Relaxed structures: Imma BaAg2(011) on F-43m InP(110)

5 cells of BaAg2(011) on 6 of InP(110), with [01-1] along [001]; the film is strained by +1.8% and +0.9% in the plane and −1.2% along its normal. The learned potential PET-MAD placed the film on the substrate, for up to three pairs of terminations. DFT then relaxed up to 6 Å on each side of the interface, with the rest of the substrate held and the rest of the film rigid, and the same atoms of each slab alone.

The interface (40 Ag, 20 Ba, 66 In and 66 P atoms), relaxed in r2SCAN+rVV10:
192
Lattice="0 11.772 0 -12.4861 -5.886 0 0 0 46.08" pbc="T T F"
P -10.407 -1.651 6.929
P -6.245 -1.651 6.929
P -10.407 4.235 6.929
P -6.245 4.235 6.929
P -2.083 4.235 6.929
P -2.083 10.121 6.929
In -8.327 -0.418 7.59
In -4.165 -0.418 7.59
In -8.327 5.468 7.59
In -4.165 5.468 7.59
In -0.003 5.468 7.59
In -0.003 11.354 7.59
In -10.403 -2.956 9.149
In -10.403 2.93 9.149
In -6.24 2.93 9.149
In -2.079 2.93 9.149
In -6.24 8.816 9.149
In -2.079 8.816 9.149
P -12.484 -4.42 9.249
P -12.484 1.466 9.249
P -8.322 1.466 9.249
P -4.16 1.466 9.249
P -8.322 7.352 9.249
P -4.16 7.352 9.249
P -10.404 -1.503 11.283
P -6.242 -1.503 11.283
In -12.484 -0.021 11.343
In -8.322 -0.021 11.343
In -4.16 -0.021 11.343
P -10.404 4.383 11.283
P -6.242 4.383 11.283
P -2.08 4.383 11.283
In -12.484 5.865 11.343
In -8.322 5.865 11.343
In -4.16 5.865 11.343
P -2.08 10.269 11.283
In -10.405 -2.943 13.389
In -6.243 -2.943 13.389
P -8.324 1.472 13.389
P -4.162 1.471 13.389
P 0 1.472 13.389
In -10.405 2.943 13.389
In -6.243 2.943 13.389
In -2.081 2.943 13.389
P -8.324 7.357 13.389
P -4.162 7.357 13.389
P 0 7.358 13.389
In -2.081 8.829 13.389
P -10.405 -1.472 15.47
P -6.243 -1.472 15.47
In -8.324 0 15.47
In -4.162 0 15.47
In 0 0 15.47
P -10.405 4.415 15.47
P -6.243 4.415 15.47
P -2.081 4.415 15.47
In -8.324 5.886 15.47
In -4.162 5.886 15.47
In 0 5.886 15.47
P -2.081 10.3 15.47
In -10.405 -2.943 17.551
In -6.243 -2.943 17.551
P -8.324 1.472 17.551
P -4.162 1.471 17.551
P 0 1.472 17.551
In -10.405 2.943 17.551
In -6.243 2.943 17.551
In -2.081 2.943 17.551
P -8.324 7.357 17.551
P -4.162 7.357 17.551
P 0 7.358 17.551
In -2.081 8.829 17.551
P -10.405 -1.472 19.632
P -6.243 -1.472 19.632
In -8.324 0 19.632
In -4.162 0 19.632
In 0 0 19.632
P -10.405 4.415 19.632
P -6.243 4.415 19.632
P -2.081 4.415 19.632
In -8.324 5.886 19.632
In -4.162 5.886 19.632
In 0 5.886 19.632
P -2.081 10.3 19.632
In -10.405 -2.943 21.713
In -6.243 -2.943 21.713
P -8.324 1.472 21.713
P -4.162 1.471 21.713
P 0 1.472 21.713
In -10.405 2.943 21.713
In -6.243 2.943 21.713
In -2.081 2.943 21.713
P -8.324 7.357 21.713
P -4.162 7.357 21.713
P 0 7.358 21.713
In -2.081 8.829 21.713
P -6.239 -1.443 23.746
P -10.382 -1.471 23.791
In -12.459 -0.003 23.81
In -8.322 0.029 23.827
In -4.161 0.037 23.833
In -0.007 0.031 23.831
P -10.435 4.415 23.791
P -6.265 4.424 23.775
P -2.057 4.421 23.778
In -4.16 5.84 23.77
In -8.355 5.877 23.804
P -2.087 10.325 23.75
In -6.22 8.692 25.678
In -2.109 8.707 25.698
In -10.349 -2.931 25.877
P -12.481 1.422 25.931
P -0.004 1.546 25.927
P -8.328 1.572 25.909
P -4.162 1.603 25.899
In -10.475 2.98 25.893
In -6.26 3.066 25.922
In -2.055 3.058 25.924
P -4.161 7.228 25.89
P -8.333 7.298 25.924
P -6.156 -1.576 27.66
P -2.188 10.2 27.688
In -8.135 -0.115 27.792
In -4.176 -0.105 27.776
In -0.216 -0.085 27.88
P -10.267 -1.459 27.955
P -10.544 4.439 27.977
P -6.314 4.393 28.095
P -1.998 4.396 28.091
In -12.346 0.1 28.163
In -8.452 6.008 28.176
In -4.155 6.05 28.218
Ba -4.128 2.869 29.85
Ba -11.844 -3.081 29.923
Ba -8.861 2.817 29.881
Ba -6.668 -3.104 30.138
Ba -1.54 8.663 30.128
Ag -9.186 -0.662 30.377
Ag -11.517 5.21 30.401
Ag -4.103 -0.58 30.535
Ag -1.643 5.239 30.561
Ag -6.582 5.256 30.568
Ag -11.618 0.528 31.035
Ag -9.089 6.425 31.043
Ag -6.671 0.41 31.095
Ag -1.541 0.415 31.077
Ag -4.106 6.453 31.085
Ag -9.205 -2.76 32.34
Ag -11.496 3.114 32.347
Ag -6.554 3.075 32.383
Ag -1.67 3.067 32.384
Ag -4.103 9.014 32.392
Ag -11.644 -1.598 33.218
Ag -9.068 4.291 33.212
Ag -4.11 4.334 33.209
Ag -6.62 -1.632 33.31
Ag -1.601 10.143 33.304
Ba -11.627 -5.188 33.472
Ba -9.069 0.701 33.464
Ba -4.109 0.729 33.491
Ba -6.629 6.617 33.548
Ba -1.561 6.617 33.545
Ba -9.108 -2.659 35.783
Ba -11.605 3.227 35.783
Ba -6.61 3.227 35.783
Ba -1.616 3.227 35.783
Ba -4.113 9.113 35.783
Ag -11.6 -0.278 35.901
Ag -6.606 -0.278 35.901
Ag -1.611 -0.278 35.901
Ag -9.103 5.608 35.901
Ag -4.108 5.608 35.901
Ag -11.6 -5.101 36.869
Ag -9.103 0.785 36.869
Ag -4.109 0.785 36.869
Ag -6.606 6.671 36.869
Ag -1.611 6.671 36.869
Ag -11.598 -2.527 38.145
Ag -6.604 -2.527 38.145
Ag -9.101 3.359 38.145
Ag -4.107 3.359 38.145
Ag -1.609 9.245 38.145
Ag -9.101 -1.416 38.767
Ag -4.106 -1.416 38.767
Ag -11.598 4.47 38.767
Ag -6.604 4.47 38.767
Ag -1.609 4.47 38.767
Ba -11.601 0.919 39.174
Ba -6.606 0.919 39.174
Ba -1.612 0.919 39.174
Ba -9.104 6.805 39.174
Ba -4.109 6.805 39.174

The strained slab of Imma BaAg2(011) alone (40 Ag and 20 Ba atoms), relaxed in r2SCAN+rVV10:
60
Lattice="0 11.772 0 -12.4861 -5.886 0 0 0 22.4" pbc="T T F"
Ba -11.593 -2.844 6.646
Ba -6.599 -2.844 6.647
Ba -9.101 3.041 6.646
Ba -4.104 3.04 6.645
Ba -1.609 8.929 6.647
Ag -9.095 -0.508 7.06
Ag -4.105 -0.51 7.062
Ag -11.601 5.377 7.059
Ag -6.604 5.377 7.057
Ag -1.605 5.379 7.056
Ag -11.592 0.608 7.663
Ag -6.601 0.609 7.669
Ag -1.609 0.609 7.667
Ag -9.103 6.492 7.664
Ag -4.105 6.489 7.665
Ag -9.095 -2.717 8.95
Ag -11.595 3.171 8.949
Ag -6.601 3.174 8.948
Ag -1.604 3.174 8.948
Ag -4.103 9.052 8.95
Ag -11.592 -1.661 9.943
Ag -6.598 -1.657 9.94
Ag -9.1 4.226 9.941
Ag -4.104 4.23 9.939
Ag -1.609 10.114 9.94
Ba -6.607 6.605 10.05
Ba -1.609 6.603 10.049
Ba -11.601 -5.168 10.051
Ba -9.101 0.719 10.052
Ba -4.108 0.718 10.053
Ba -9.105 -2.607 12.364
Ba -11.602 3.279 12.364
Ba -6.608 3.279 12.364
Ba -1.613 3.279 12.364
Ba -4.11 9.165 12.364
Ag -11.597 -0.226 12.482
Ag -6.603 -0.226 12.482
Ag -1.608 -0.226 12.482
Ag -9.1 5.66 12.482
Ag -4.106 5.66 12.482
Ag -11.597 -5.049 13.45
Ag -9.1 0.837 13.45
Ag -4.106 0.837 13.45
Ag -6.603 6.723 13.45
Ag -1.609 6.723 13.45
Ag -11.595 -2.476 14.726
Ag -6.601 -2.476 14.726
Ag -9.098 3.41 14.726
Ag -4.104 3.41 14.726
Ag -1.607 9.296 14.726
Ag -9.098 -1.364 15.348
Ag -4.103 -1.364 15.348
Ag -11.595 4.522 15.348
Ag -6.601 4.522 15.348
Ag -1.606 4.522 15.348
Ba -11.598 0.971 15.755
Ba -6.604 0.971 15.755
Ba -1.609 0.971 15.755
Ba -9.101 6.857 15.755
Ba -4.106 6.857 15.755
